Relaxed crystal structures

SrMnZnAs2 (P3m1), relaxed in r2SCAN:
{"group": "P3m1", "cell": {"a": 4.246, "c": 7.302}, "sites": [["Sr", "1a", 0, 0, 0], ["Mn", "1b", "1/3", "2/3", 0.6216], ["Zn", "1c", "2/3", "1/3", 0.3768], ["As", "1b", "1/3", "2/3", 0.27], ["As", "1c", "2/3", "1/3", 0.7287]]}

MnInAsSe (R3m), relaxed in r2SCAN:
{"group": "R3m", "cell": {"a": 4.245, "c": 20.692}, "sites": [["Mn", "3a", 0, 0, 0], ["As", "3a", 0, 0, 0.1227], ["In", "3a", 0, 0, 0.4987], ["Se", "3a", 0, 0, 0.6286]]}

KMnInAs2 (P3m1), relaxed in r2SCAN:
{"group": "P3m1", "cell": {"a": 4.332, "c": 8.19}, "sites": [["K", "1a", 0, 0, 0], ["Mn", "1b", "1/3", "2/3", 0.6446], ["In", "1c", "2/3", "1/3", 0.4043], ["As", "1b", "1/3", "2/3", 0.2875], ["As", "1c", "2/3", "1/3", 0.7282]]}

CaMnZnAs2 (P3m1), relaxed in r2SCAN:
{"group": "P3m1", "cell": {"a": 4.175, "c": 7.017}, "sites": [["Ca", "1a", 0, 0, 0], ["Mn", "1b", "1/3", "2/3", 0.6255], ["Zn", "1c", "2/3", "1/3", 0.3742], ["As", "1b", "1/3", "2/3", 0.2589], ["As", "1c", "2/3", "1/3", 0.7425]]}
